Relaxed point defects in Mg2Cd2Te3Se (C2)

Each is one defect in a periodic cell, named by the atoms that it adds and removes. Nearby atoms may have rearranged, and its site needn't be the most stable one. Unless it was free, the lattice is the bulk crystal's, which may come from another functional.

Mg in place of one Se atom (Cd12Mg13Se5Te18, charge +3, atomic moments summing to 0.3 μB), relaxed in r2SCAN+rVV10:
48
Lattice="4.2583 -9.538 5.6968 4.2583 9.538 5.6968 -5.6999 0 11.3579" pbc="T T T"
Mg 0.627 -0.118 2.193
Te 1.467 1.659 4.133
Te 1.484 -4.645 4.23
Te 4.212 -1.47 5.636
Cd 2.11 -6.568 6.068
Cd 2.167 0.281 6.468
Cd 2.189 6.439 6.483
Te -0.025 -1.397 7.052
Mg 5.386 -2.723 7.704
Mg -2.261 -0.013 7.897
Mg 4.907 3.209 7.891
Se 2.851 1.817 8.512
Se 2.876 8.001 8.531
Mg 0.968 -6.13 9.157
Mg 0.8 3.2 9.163
Mg 0.316 -2.634 9.403
Te -1.396 -4.717 9.908
Te -1.393 1.688 9.863
Te 5.764 -1.412 10.028
Cd 3.499 0.153 10.415
Cd 3.525 6.461 10.605
Cd 3.636 -6.371 10.769
Te 1.316 -7.946 11.342
Te 1.417 4.796 11.34
Te 1.461 -1.424 11.502
Cd -0.69 6.471 12.132
Cd -0.742 0.259 12.176
Cd -0.806 -6.213 12.299
Te 4.214 -4.649 12.827
Te -2.803 -1.525 12.835
Te 4.194 1.602 12.907
Mg 1.917 3.185 13.486
Mg 2.009 -3.192 13.587
Se 0.013 -4.633 14.221
Se -0.022 1.76 14.236
Se 0.009 8.054 14.176
Mg -1.976 -3.193 14.873
Mg 5.093 -0.206 14.888
Mg -2.018 3.193 14.896
Te 2.818 -1.525 15.618
Cd 0.69 0.184 16.246
Cd 0.743 -6.168 16.25
Cd 0.553 6.617 16.316
Te -1.274 -7.966 17.083
Te -1.396 4.781 17.056
Te 1.406 -4.711 18.54
Te 1.356 1.628 18.562
Mg 2.319 0.016 20.588

Mg in place of one Se atom (Cd12Mg13Se5Te18, charge +1, atomic moments summing to 0.4 μB), relaxed in r2SCAN+rVV10:
48
Lattice="4.2583 -9.538 5.6968 4.2583 9.538 5.6968 -5.6999 0 11.3579" pbc="T T T"
Mg 0.611 0.043 2.228
Te 1.26 1.87 4.195
Te 1.476 -4.701 4.252
Te 4.254 -7.878 5.733
Te 4.168 -1.559 5.788
Cd 2.076 0.305 6.379
Cd 2.129 -6.18 6.543
Cd 2.128 6.478 6.555
Te 0.029 -1.502 7.151
Mg -2.21 -0.028 7.879
Mg 4.898 3.183 7.882
Mg 4.909 -3.132 7.99
Se 2.849 1.76 8.508
Se 2.879 8.065 8.569
Mg 0.928 -6.274 9.137
Mg 0.812 3.204 9.125
Mg 0.949 -3.117 9.172
Cd 3.735 -5.241 9.817
Te -1.316 -4.695 9.891
Te -1.405 1.7 9.874
Te 5.793 -1.455 9.989
Cd 3.501 0.068 10.435
Cd 3.552 6.479 10.61
Te 1.592 -7.831 11.326
Te 1.422 -1.571 11.391
Te 1.413 4.782 11.366
Cd -0.716 0.175 12.124
Cd -0.64 -6.288 12.237
Cd -0.714 6.47 12.181
Te 4.212 -4.753 12.71
Te -2.853 -1.489 12.889
Te 4.125 1.501 12.888
Mg 1.915 3.125 13.537
Mg 2.083 -3.235 13.563
Se 0.015 -4.628 14.219
Se 0.028 8.077 14.214
Se -0.051 1.664 14.255
Mg -1.996 -3.191 14.92
Mg -2.076 3.117 14.88
Mg 5.086 -0.142 15.003
Te 2.815 -1.551 15.637
Cd 0.679 -6.19 16.291
Cd 0.637 0.085 16.326
Cd 0.602 6.587 16.349
Te -1.424 4.787 17.043
Te 1.405 1.663 18.53
Te 1.36 -4.687 18.566
Mg 2.291 0.038 20.583

Mg in place of one Se atom (Cd12Mg13Se5Te18, charge -3, atomic moments summing to 0.3 μB), relaxed in r2SCAN+rVV10:
48
Lattice="4.2583 -9.538 5.6968 4.2583 9.538 5.6968 -5.6999 0 11.3579" pbc="T T T"
Mg 0.564 0.137 2.181
Te 1.21 1.824 4.278
Te 4.133 -7.797 5.716
Te 4.163 4.754 5.668
Cd 2.07 0.148 6.337
Cd 2.064 6.523 6.511
Cd 2.763 -5.134 6.952
Te -0.002 -1.581 7.204
Te 0.001 4.772 7.218
Mg -2.224 -0.095 7.886
Mg 4.77 3.137 7.857
Mg 4.717 -3.241 7.97
Se 2.804 1.622 8.538
Se 2.839 8.113 8.543
Mg 1.522 -3.352 8.942
Mg 1.244 -6.275 9.131
Mg 0.861 3.151 9.247
Cd 3.685 -5.04 9.922
Te -1.304 -4.611 9.871
Te 5.814 -1.442 9.913
Te -1.417 1.665 9.896
Te 5.666 4.732 9.883
Cd 3.516 0.024 10.601
Cd 3.635 6.509 10.558
Te 1.355 -1.651 11.309
Te 1.342 -8.052 11.399
Te 1.498 4.782 11.42
Cd -0.749 -6.25 12.119
Cd -0.705 0.097 12.152
Cd -0.648 6.467 12.161
Te -2.94 -1.496 12.877
Te 4.182 1.599 12.885
Mg 2.008 -3.289 13.486
Mg 1.998 3.14 13.63
Se -0.053 -4.672 14.197
Se -0.092 1.761 14.205
Se 0.004 8.037 14.258
Mg -2.199 3.124 14.84
Mg -2.11 -3.246 14.899
Mg 4.959 -0.148 14.906
Te 2.746 -1.619 15.584
Cd 0.624 0.146 16.23
Cd 0.629 -6.232 16.321
Cd 0.648 6.41 16.338
Te -1.437 -1.563 17.046
Te 1.403 -4.63 18.513
Te 1.33 1.651 18.516
Mg 2.324 0.078 20.617

Mg in place of one Te atom (Cd12Mg13Se6Te17, charge +4), relaxed in r2SCAN+rVV10:
48
Lattice="4.2583 -9.538 5.6968 4.2583 9.538 5.6968 -5.6999 0 11.3579" pbc="T T T"
Mg 0.481 -0.317 1.672
Te 1.482 -4.674 4.118
Cd 2.131 -6.226 6.327
Cd 2.166 6.449 6.254
Te -0.039 -1.182 6.889
Cd 2.613 -0.221 6.919
Te 0.052 4.623 7.029
Mg -0.318 1.739 7.112
Mg 4.944 -3.19 7.824
Mg 4.913 3.117 7.847
Mg -2.505 -0.182 7.991
Se 2.721 -4.433 8.255
Se 2.817 7.971 8.374
Se 2.783 1.793 8.554
Mg 0.717 -2.976 8.989
Mg 0.925 3.345 9.487
Te -1.333 -4.617 9.825
Te 5.663 -1.474 9.834
Te -1.329 1.653 9.799
Cd 3.609 6.507 10.424
Cd 2.791 -5.668 10.466
Cd 3.546 0.175 10.639
Te 1.443 -7.959 11.348
Te 1.509 -1.642 11.272
Te 1.507 4.993 11.522
Cd -0.736 -6.11 12.111
Cd -0.539 0.066 12.069
Cd -0.82 6.515 12.124
Te -2.773 -1.436 12.838
Te 4.317 1.673 12.842
Mg 2.081 -3.233 13.495
Mg 2.145 3.167 13.535
Se 0.057 -4.622 14.143
Se 0.145 1.661 14.084
Se -0.168 7.938 14.297
Mg -1.496 3.436 14.666
Mg -1.989 -3.221 14.796
Mg 5.138 -0.085 14.775
Te 2.944 -1.564 15.505
Cd 0.721 -6.202 16.138
Cd 0.877 0.195 16.187
Cd 0.739 6.461 16.368
Te -1.216 -1.59 16.931
Te -1.394 -7.85 16.972
Te -1.404 4.727 17.042
Te 1.352 -4.803 18.472
Te 1.448 1.686 18.46
Mg 2.189 0.025 20.531

Mg in place of one Te atom (Cd12Mg13Se6Te17, charge -2), relaxed in r2SCAN+rVV10:
48
Lattice="4.2583 -9.538 5.6968 4.2583 9.538 5.6968 -5.6999 0 11.3579" pbc="T T T"
Mg 0.443 0.267 2.542
Cd 0.698 3.002 3.568
Te 1.495 -4.614 4.167
Mg -0.272 0.96 5.413
Cd 2.564 1.007 5.555
Te 4.267 -7.905 5.725
Cd 2.198 -6.075 6.467
Cd 2.002 6.317 6.497
Te -0.065 4.423 6.786
Te -0.095 -1.396 7.171
Mg 4.859 -3.156 7.849
Mg 4.817 3.154 7.922
Mg -2.421 -0.135 7.998
Se 2.846 -4.564 8.534
Se 2.849 1.669 8.509
Se 2.784 8.002 8.472
Mg 0.865 3.16 9.084
Mg 0.861 -3.093 9.162
Te -1.394 1.664 9.897
Te -1.404 -4.562 9.957
Te 5.653 -1.526 9.981
Cd 3.534 0.244 10.627
Cd 3.554 6.568 10.615
Te 1.448 4.782 11.316
Te 1.427 -1.536 11.416
Te 1.255 -8.06 11.506
Cd -0.673 6.536 12.044
Cd -0.774 -6.165 12.198
Cd -0.671 0.22 12.211
Te 4.29 1.765 12.906
Te -2.776 4.901 12.87
Te -2.943 -1.246 13.035
Mg 2.163 -3.411 13.384
Mg 2.034 3.257 13.59
Se 0.036 -4.628 14.227
Se 0.03 1.799 14.258
Se -0.148 7.975 14.309
Mg -1.945 -3.095 14.889
Mg 5.102 -0.018 14.887
Mg -2.14 3.11 15.049
Te 2.885 -1.591 15.403
Cd 0.729 0.07 16.213
Cd 0.713 -6.193 16.347
Cd 0.692 6.653 16.503
Te -1.429 -1.505 17.066
Te -1.364 4.86 17.122
Te 1.351 1.636 18.525
Mg 2.161 -0.014 20.625

Mg in place of one Te atom (Cd12Mg13Se6Te17, charge -4), relaxed in r2SCAN+rVV10:
48
Lattice="4.2583 -9.538 5.6968 4.2583 9.538 5.6968 -5.6999 0 11.3579" pbc="T T T"
Mg 0.961 0.541 2.971
Te 1.454 -4.691 4.126
Cd 0.761 3.395 4.133
Te 4.285 -1.646 5.744
Mg 2.601 0.75 5.682
Cd -0.113 1.262 5.687
Te 4.37 -7.988 5.845
Cd 2.27 -6.169 6.405
Cd 2.167 6.517 6.651
Te -0.083 -1.572 7.178
Mg 4.768 3.17 7.796
Mg 4.941 -3.317 7.893
Mg -2.368 -0.201 7.898
Se 2.841 1.583 8.33
Se 2.819 -4.606 8.462
Se 3.022 8.209 8.549
Mg 0.787 3.056 8.81
Mg 0.842 -3.209 9.161
Te -1.414 1.628 9.8
Te -1.39 -4.715 9.871
Te 5.744 -1.57 9.939
Cd 3.599 0.198 10.491
Cd 3.518 6.533 10.57
Te 1.441 4.662 11.149
Te 1.435 -1.532 11.328
Te 1.208 -8.064 11.503
Cd -0.662 6.413 12.015
Cd -0.685 0.171 12.133
Cd -0.799 -6.224 12.177
Te 4.136 -4.645 12.687
Te 4.353 1.668 12.826
Te -2.916 -1.358 12.894
Te -2.733 4.734 12.86
Mg 2.112 3.189 13.43
Mg 2.004 -3.182 13.518
Se 0.121 1.76 14.13
Se -0.032 -4.628 14.206
Se -0.11 7.921 14.232
Mg -2.025 -3.118 14.841
Mg 5.176 -0.032 14.9
Mg -2.215 2.722 15
Te 2.852 -1.47 15.53
Cd 0.679 -6.232 16.28
Cd 0.61 0.163 16.253
Cd 0.697 6.503 16.419
Te -1.453 4.792 16.983
Te 1.32 1.626 18.603
Mg 2.261 -0.022 20.671

Mg in place of one Te atom (Cd12Mg13Se6Te17, charge +3, atomic moments summing to 0.3 μB), relaxed in r2SCAN+rVV10:
48
Lattice="4.2583 -9.538 5.6968 4.2583 9.538 5.6968 -5.6999 0 11.3579" pbc="T T T"
Mg 0.434 -0.301 1.796
Te 1.457 -4.677 4.206
Te 4.259 4.75 5.725
Mg 2.07 3.021 6.251
Cd 2.078 -6.25 6.42
Cd 2.214 0.021 6.396
Cd 2.087 6.592 6.357
Te -0.058 -1.43 7.01
Te 0.012 4.761 7.115
Mg 4.823 -3.173 7.835
Mg -2.3 -0.027 7.81
Mg 4.986 3.107 7.96
Se 2.774 -4.599 8.42
Se 2.806 1.767 8.473
Se 2.775 7.993 8.503
Mg 0.737 -3.142 9.038
Mg 0.76 3.128 9.367
Te -1.422 -4.692 9.841
Te 5.705 -1.467 9.809
Te -1.446 1.614 9.85
Cd 2.986 -5.956 10.598
Cd 3.514 6.438 10.562
Cd 3.525 0.049 10.66
Te 1.334 -7.994 11.3
Te 1.381 -1.628 11.284
Te 1.387 4.815 11.415
Cd -0.74 -6.199 12.103
Cd -0.704 0.107 12.075
Cd -0.782 6.458 12.16
Te 4.191 1.661 12.811
Te -2.864 -1.518 12.889
Mg 1.918 -3.178 13.512
Mg 1.989 3.135 13.534
Se 0.011 -4.706 14.176
Se 0.032 1.603 14.163
Se -0.045 8.054 14.179
Mg -1.706 3.287 14.735
Mg 5.032 -0.059 14.786
Mg -1.99 -3.272 14.855
Te 2.886 -1.615 15.538
Cd 0.714 -6.232 16.247
Cd 0.789 0.09 16.233
Cd 0.837 6.641 16.217
Te -1.447 -7.879 17.042
Te -1.373 -1.569 16.965
Te 1.415 1.634 18.473
Te 1.301 -4.751 18.557
Mg 2.262 0.028 20.539

Mg in place of one Te atom (Cd12Mg13Se6Te17, charge -1, atomic moments summing to 0.3 μB), relaxed in r2SCAN+rVV10:
48
Lattice="4.2583 -9.538 5.6968 4.2583 9.538 5.6968 -5.6999 0 11.3579" pbc="T T T"
Mg 0.394 0.153 2.423
Te 1.45 -4.59 4.155
Mg -0.099 1.746 5.569
Te 4.207 -7.91 5.674
Cd 2.564 0.83 5.824
Cd 2.092 -6.096 6.418
Cd 2.072 6.301 6.45
Te -0.027 4.44 6.903
Te 0.09 -1.215 7.058
Mg 4.846 -3.128 7.845
Mg -2.32 -0.105 7.929
Mg 4.848 3.143 7.927
Se 2.818 -4.546 8.468
Se 2.763 7.979 8.479
Se 2.882 1.678 8.593
Cd 4.73 -6.597 8.769
Mg 0.839 -3.012 9.084
Mg 0.903 3.174 9.218
Te -1.377 -4.538 9.934
Te -1.384 1.665 9.91
Te 5.68 -1.532 9.973
Cd 3.549 0.198 10.686
Cd 3.554 6.622 10.664
Te 1.425 -1.569 11.414
Te 1.471 4.82 11.41
Te 1.358 -8.002 11.456
Cd -0.731 6.462 12.144
Cd -0.701 -6.161 12.158
Cd -0.681 0.177 12.199
Te -2.976 -1.295 12.993
Te 4.243 1.736 12.954
Te -2.857 4.776 12.976
Mg 2.122 -3.404 13.427
Mg 1.986 3.235 13.652
Se 0.017 -4.643 14.245
Se -0.039 1.76 14.267
Se -0.071 8.007 14.278
Mg -1.976 -3.114 14.871
Mg 5.099 -0.042 14.919
Mg -2.267 2.883 15.158
Te 2.898 -1.647 15.481
Cd 0.78 0.08 16.197
Cd 0.702 -6.219 16.341
Cd 0.665 6.596 16.449
Te -1.387 -1.508 17.037
Te -1.384 4.762 17.074
Te 1.395 1.661 18.488
Mg 2.183 -0.035 20.549

Mg in place of one Te atom (Cd12Mg13Se6Te17, charge -3, atomic moments summing to 0.3 μB), loosely relaxed in r2SCAN+rVV10:
48
Lattice="4.2583 -9.538 5.6968 4.2583 9.538 5.6968 -5.6999 0 11.3579" pbc="T T T"
Mg 0.634 0.342 2.765
Cd 0.691 3.11 3.792
Te 1.462 -4.655 4.138
Cd 2.494 0.876 5.156
Mg -0.254 1.183 5.648
Te 4.307 -7.937 5.807
Cd 2.24 -6.083 6.45
Cd 2.029 6.375 6.541
Te -0.142 -1.39 7.164
Mg 4.884 -3.203 7.866
Mg 4.742 3.131 7.869
Mg -2.465 -0.169 8.017
Se 2.776 1.625 8.392
Se 2.801 -4.517 8.494
Se 2.874 8.068 8.476
Mg 0.846 -3.055 9.141
Mg 0.86 3.155 9.084
Te -1.365 -4.603 9.921
Te -1.402 1.652 9.886
Te 5.652 -1.527 9.976
Cd 3.529 0.289 10.536
Cd 3.56 6.584 10.597
Te 1.458 4.779 11.308
Te 1.443 -1.516 11.397
Te 1.208 -8.089 11.533
Cd -0.681 6.522 12.051
Cd -0.787 -6.175 12.186
Cd -0.674 0.192 12.204
Te 4.147 -4.974 12.605
Te 4.341 1.731 12.865
Te -2.766 4.853 12.858
Te -2.923 -1.311 12.981
Mg 2.107 -3.32 13.453
Mg 2.114 3.235 13.546
Se 0.01 -4.638 14.223
Se 0.115 1.793 14.208
Se -0.187 7.948 14.326
Mg -1.974 -3.118 14.883
Mg 5.148 -0.022 14.884
Mg -2.112 3.008 14.971
Te 2.881 -1.53 15.454
Cd 0.675 0.098 16.243
Cd 0.69 -6.214 16.328
Cd 0.705 6.571 16.491
Te -1.419 -1.573 17.077
Te -1.411 4.826 17.064
Te 1.33 1.646 18.561
Mg 2.162 0.006 20.674

Cd in place of one Se atom (Cd13Mg12Se5Te18, charge +4), relaxed in r2SCAN+rVV10:
48
Lattice="4.2583 -9.538 5.6968 4.2583 9.538 5.6968 -5.6999 0 11.3579" pbc="T T T"
Mg 0.643 -0.107 2.187
Te 1.509 1.667 4.107
Te 1.485 -4.631 4.201
Cd -0.415 2.93 5.501
Cd 2.215 0.264 6.422
Cd 2.204 6.45 6.489
Te 0.009 -1.385 7.066
Mg 5.488 -2.655 7.688
Mg 4.92 3.242 7.853
Mg -2.237 -0.067 7.967
Se 2.856 1.845 8.449
Se 2.927 7.997 8.529
Mg 0.841 3.211 9.222
Cd 0.477 -6.4 9.271
Mg 0.177 -2.583 9.456
Te -1.38 1.711 9.848
Te 5.801 -1.383 10.044
Cd 3.436 0.034 10.198
Cd 3.556 6.487 10.621
Te 1.385 -7.94 11.383
Te 1.455 4.834 11.352
Te 1.46 -1.413 11.489
Cd 6.306 2.793 11.499
Cd -0.704 6.444 12.089
Cd -0.731 0.297 12.159
Cd -0.826 -6.188 12.38
Te -2.77 -1.495 12.849
Te 4.186 1.517 12.809
Te 4.245 -4.586 12.937
Mg 1.901 3.201 13.45
Mg 2.011 -3.137 13.6
Se -0.012 8.058 14.124
Se 0.042 -4.599 14.233
Se -0.007 1.773 14.221
Mg -1.966 -3.196 14.876
Mg 5.155 -0.229 14.871
Mg -1.986 3.216 14.877
Te 2.856 -1.479 15.619
Te 2.718 4.878 15.678
Cd 0.754 -6.15 16.245
Cd 0.696 0.192 16.211
Cd 0.381 6.787 16.367
Te -1.451 -1.477 16.981
Te -1.405 4.802 17.034
Te -1.236 -7.975 17.064
Te 1.409 -4.714 18.532
Te 1.35 1.63 18.538
Mg 2.343 0.049 20.558

Cd in place of one Se atom (Cd13Mg12Se5Te18, charge -2), relaxed in r2SCAN+rVV10:
48
Lattice="4.2583 -9.538 5.6968 4.2583 9.538 5.6968 -5.6999 0 11.3579" pbc="T T T"
Mg 0.581 0.039 2.216
Te 1.558 1.513 4.34
Te 3.951 4.817 5.658
Te 4.31 -1.85 5.848
Cd 2.861 -5.624 6.305
Cd 2.228 -0.087 6.538
Cd 1.932 6.655 6.568
Te -0.18 -1.46 7.138
Te -0.042 4.85 7.4
Mg -2.38 0.12 7.699
Mg 4.753 3.132 7.728
Mg 4.668 -3.91 7.982
Se 2.852 1.607 8.546
Se 2.794 8.162 8.592
Cd 2.05 -4.864 8.829
Mg 0.89 3.085 9.266
Mg 0.259 -3.013 9.4
Te 5.595 4.829 9.697
Te 5.544 -1.69 9.801
Te -1.378 1.593 9.853
Cd 4.252 -5.576 10.353
Cd 3.526 6.48 10.586
Cd 3.632 0.179 10.716
Te 1.588 -7.647 11.27
Te 1.461 4.721 11.441
Te 1.383 -1.487 11.462
Cd -0.686 -6.253 12.118
Cd -0.667 6.467 12.076
Cd -0.754 0.18 12.21
Te -2.92 -1.502 12.85
Te 4.472 1.882 12.785
Te -2.775 4.729 12.762
Mg 1.95 -3.202 13.593
Mg 2.113 3.077 13.609
Se -0.066 8.085 14.132
Se -0.063 -4.674 14.232
Se 0.044 1.65 14.292
Mg -2.023 3.064 14.842
Mg -2.096 -3.22 14.872
Mg 5.074 0.193 14.894
Te 2.885 -1.454 15.573
Te 2.435 4.836 15.74
Cd 0.678 -6.337 16.235
Cd 0.34 6.576 16.338
Cd 0.591 0 16.371
Te -1.424 -8.1 16.933
Te 1.34 1.644 18.532
Mg 2.077 -0.16 20.511

Cd in place of one Se atom (Cd13Mg12Se5Te18, charge -4), relaxed in r2SCAN+rVV10:
48
Lattice="4.2583 -9.538 5.6968 4.2583 9.538 5.6968 -5.6999 0 11.3579" pbc="T T T"
Mg 0.589 0.019 2.191
Te 1.548 1.525 4.29
Te 4.048 4.781 5.688
Cd 3.233 -5.497 6.5
Cd 2.187 -0.077 6.494
Cd 1.976 6.609 6.51
Te -0.227 -1.424 7.095
Te -0.048 4.814 7.29
Mg 4.75 3.129 7.828
Mg -2.45 0.022 7.874
Mg 4.005 -3.399 8.243
Se 2.813 1.592 8.541
Se 2.78 8.162 8.548
Cd 1.76 -5.68 8.832
Mg 1.037 -3.036 9.015
Mg 0.864 3.103 9.223
Te 5.649 -1.531 9.847
Te -1.456 -4.538 9.879
Te -1.384 1.619 9.918
Te 5.592 4.757 9.856
Cd 4.245 -5.505 10.078
Cd 3.523 6.498 10.538
Cd 3.481 0.06 10.728
Te 1.465 -7.84 11.444
Te 1.28 -1.595 11.44
Te 1.441 4.742 11.398
Cd -0.691 -6.169 12.054
Cd -0.756 6.38 12.108
Cd -0.767 0.142 12.259
Te 4.338 1.747 12.766
Te -2.924 -1.577 12.915
Mg 1.977 -3.212 13.605
Mg 2.126 3.148 13.601
Se -0.053 -4.672 14.247
Se 0.002 1.813 14.223
Se -0.085 7.964 14.203
Mg -2.108 3.17 14.785
Mg 5.042 0.165 14.918
Mg -2.107 -3.271 14.978
Te 2.872 -1.475 15.596
Cd 0.716 -6.234 16.345
Cd 0.586 0.119 16.252
Cd 0.541 6.426 16.351
Te -1.339 -8.108 16.917
Te -1.345 -1.707 17.165
Te 1.352 1.714 18.488
Te 1.258 -4.609 18.556
Mg 2.173 -0.081 20.469

Cd in place of one Se atom (Cd13Mg12Se5Te18, charge -3, atomic moments summing to 0.3 μB), relaxed in r2SCAN+rVV10:
48
Lattice="4.2583 -9.538 5.6968 4.2583 9.538 5.6968 -5.6999 0 11.3579" pbc="T T T"
Mg 0.566 0.058 2.186
Te 1.569 1.495 4.318
Te 3.969 4.787 5.668
Te 4.34 -1.774 5.809
Cd 2.914 -5.509 6.373
Cd 2.22 -0.084 6.526
Cd 1.94 6.652 6.545
Te -0.162 -1.487 7.145
Te -0.05 4.839 7.365
Mg -2.405 0.019 7.803
Mg 4.738 3.11 7.763
Mg 4.434 -3.721 8.029
Se 2.824 1.595 8.554
Se 2.782 8.179 8.571
Cd 1.986 -5.404 8.975
Mg 0.64 -3.112 9.26
Mg 0.87 3.089 9.251
Te 5.581 4.825 9.723
Te 5.578 -1.608 9.818
Te -1.398 1.609 9.872
Cd 4.44 -5.463 10.249
Cd 3.511 6.506 10.56
Cd 3.579 0.158 10.763
Te 1.536 -7.778 11.393
Te 1.446 4.741 11.418
Te 1.35 -1.527 11.453
Cd -0.69 -6.24 12.091
Cd -0.723 6.44 12.072
Cd -0.76 0.166 12.206
Te 4.45 1.87 12.79
Te -2.937 -1.511 12.86
Mg 1.949 -3.207 13.598
Mg 2.129 3.124 13.602
Se -0.073 -4.67 14.228
Se 0.028 1.743 14.227
Se -0.09 8.008 14.176
Mg -2.071 3.111 14.793
Mg -2.104 -3.219 14.894
Mg 5.06 0.201 14.913
Te 2.875 -1.451 15.566
Te 2.6 4.917 15.678
Cd 0.662 -6.296 16.274
Cd 0.584 0.08 16.287
Cd 0.413 6.488 16.356
Te -1.439 -8.066 16.926
Te 1.358 -4.707 18.484
Te 1.336 1.666 18.511
Mg 2.117 -0.123 20.504

Cd in place of one Te atom (Cd13Mg12Se6Te17, charge +2), relaxed in r2SCAN+rVV10:
48
Lattice="4.2583 -9.538 5.6968 4.2583 9.538 5.6968 -5.6999 0 11.3579" pbc="T T T"
Mg 0.629 -0.179 2.375
Te 1.493 -4.689 4.187
Te 1.411 1.712 4.165
Cd 2.101 0.167 6.421
Cd 2.14 6.396 6.501
Cd 1.814 -5.877 6.637
Te -0.034 -1.503 7.143
Mg 4.803 -3.147 7.831
Mg -2.257 -0.016 7.835
Mg 4.837 3.145 7.884
Se 2.815 1.722 8.484
Se 2.796 8.01 8.549
Se 2.835 -4.579 8.629
Mg 0.793 -3.121 9.221
Mg 0.795 3.125 9.182
Te -1.369 -4.712 9.883
Te -1.457 1.644 9.913
Te 5.669 -1.528 9.969
Cd 3.476 0.194 10.53
Cd 3.529 6.448 10.64
Cd 3.522 -6.213 10.656
Te 1.419 -7.93 11.375
Te 1.379 -1.467 11.357
Te 1.411 4.739 11.364
Cd 7.23 0.881 11.709
Cd -0.672 -6.225 12.129
Cd -0.666 6.476 12.139
Cd -0.728 0.198 12.219
Te -2.892 -1.5 12.792
Te 4.183 -4.685 12.899
Te 4.233 1.625 12.869
Mg 2.003 -3.088 13.494
Mg 1.97 3.172 13.577
Se -0.023 -4.549 14.129
Se 0.067 7.991 14.221
Se -0.003 1.714 14.266
Mg -2.011 -3.108 14.881
Mg -2.019 3.143 14.875
Mg 5.068 -0.059 14.959
Te 2.832 -1.515 15.616
Cd 1.144 -5.767 16.094
Cd 0.72 0.186 16.339
Cd 0.706 6.415 16.297
Te -1.437 -1.496 17.052
Te -1.433 4.759 17.058
Te 1.354 -4.656 18.59
Te 1.418 1.706 18.619
Mg 2.189 -0.31 20.261

Cd in place of one Te atom (Cd13Mg12Se6Te17, charge +4), relaxed in r2SCAN+rVV10:
48
Lattice="4.2583 -9.538 5.6968 4.2583 9.538 5.6968 -5.6999 0 11.3579" pbc="T T T"
Mg 0.799 -0.508 2.886
Te 1.55 -4.585 4.127
Te 1.408 1.791 4.13
Cd 2.15 0.265 6.383
Cd 2.191 6.151 6.365
Cd 1.721 -5.658 6.626
Te 0.003 -1.401 7.11
Mg 4.761 -3.26 7.646
Mg -2.26 0.007 7.859
Mg 4.871 3.177 7.898
Se 2.828 1.797 8.443
Se 2.83 -4.527 8.647
Se 2.737 7.989 8.55
Mg 0.754 3.11 9.109
Mg 0.826 -3.007 9.209
Te -1.294 -4.648 9.847
Te 5.696 -1.533 9.834
Te -1.458 1.657 9.917
Cd 3.367 0.242 10.441
Cd 3.512 -6.184 10.65
Cd 3.584 6.322 10.842
Te 1.425 4.677 11.306
Te 1.391 -1.419 11.382
Te 1.439 -7.847 11.455
Cd -0.651 -6.13 12.121
Cd -0.585 6.452 12.092
Cd 6.177 -0.202 12.17
Cd -0.712 0.262 12.214
Te -2.862 -1.457 12.772
Te 4.165 -4.645 12.879
Te 4.306 1.708 12.85
Mg 2.018 -3.032 13.512
Mg 1.893 3.282 13.626
Se 0.026 -4.513 14.133
Se 0.121 7.951 14.183
Se 0.038 1.722 14.267
Mg -1.901 -3.026 14.846
Mg -1.985 3.139 14.828
Mg 5.034 0.025 15.143
Te 2.83 -1.477 15.645
Cd 1.184 -5.734 16.089
Cd 0.772 6.448 16.291
Cd 0.756 0.273 16.369
Te -1.408 -1.421 17.046
Te -1.306 4.719 17.008
Te 1.404 -4.617 18.585
Te 1.466 1.794 18.634
Mg 2.175 -0.481 19.851

Cd in place of one Te atom (Cd13Mg12Se6Te17, charge -2), relaxed in r2SCAN+rVV10:
48
Lattice="4.2583 -9.538 5.6968 4.2583 9.538 5.6968 -5.6999 0 11.3579" pbc="T T T"
Mg 0.469 -0.432 2.374
Te 1.395 -4.653 4.227
Te 1.409 1.576 4.18
Te 4.203 4.761 5.645
Te 4.234 -1.604 5.731
Cd 4.017 -8.253 6.214
Cd 2.108 6.532 6.437
Cd 2.889 -5.835 6.509
Cd 2.167 0.181 6.491
Te -0.031 -1.485 7.176
Mg -2.262 -0.006 7.886
Mg 4.858 3.192 7.88
Mg 4.995 -3.106 7.995
Se 2.852 1.723 8.571
Se 2.626 7.844 8.727
Se 2.893 -4.339 8.801
Mg 0.747 3.08 9.194
Mg 0.788 -3.04 9.313
Te -1.421 -4.669 9.81
Te 5.905 -1.317 9.932
Te -1.598 1.788 9.868
Cd 3.526 -6.243 10.571
Cd 3.665 0.248 10.709
Cd 3.428 6.336 10.774
Te 1.378 -7.918 11.377
Te 1.434 -1.378 11.445
Te 1.286 4.656 11.429
Cd -0.776 -6.182 12.079
Cd -0.808 0.271 12.066
Cd -0.918 6.342 12.133
Te -2.85 -1.554 12.822
Te 4.224 -4.71 12.855
Te 4.44 1.862 12.858
Mg 2.021 -3.144 13.536
Mg 2.041 3.031 13.551
Se -0.032 -4.557 14.065
Se 0.027 7.951 14.103
Se -0.084 1.731 14.221
Mg -2.148 3.207 14.744
Mg 5.03 0.043 14.841
Mg -2.047 -3.217 14.861
Te 2.813 -1.482 15.611
Cd -0.36 -6.697 15.736
Cd 0.598 0.149 16.279
Cd 0.641 6.48 16.256
Te 1.153 -4.87 18.305
Te 1.365 1.644 18.54
Mg 2.638 0.174 20.675
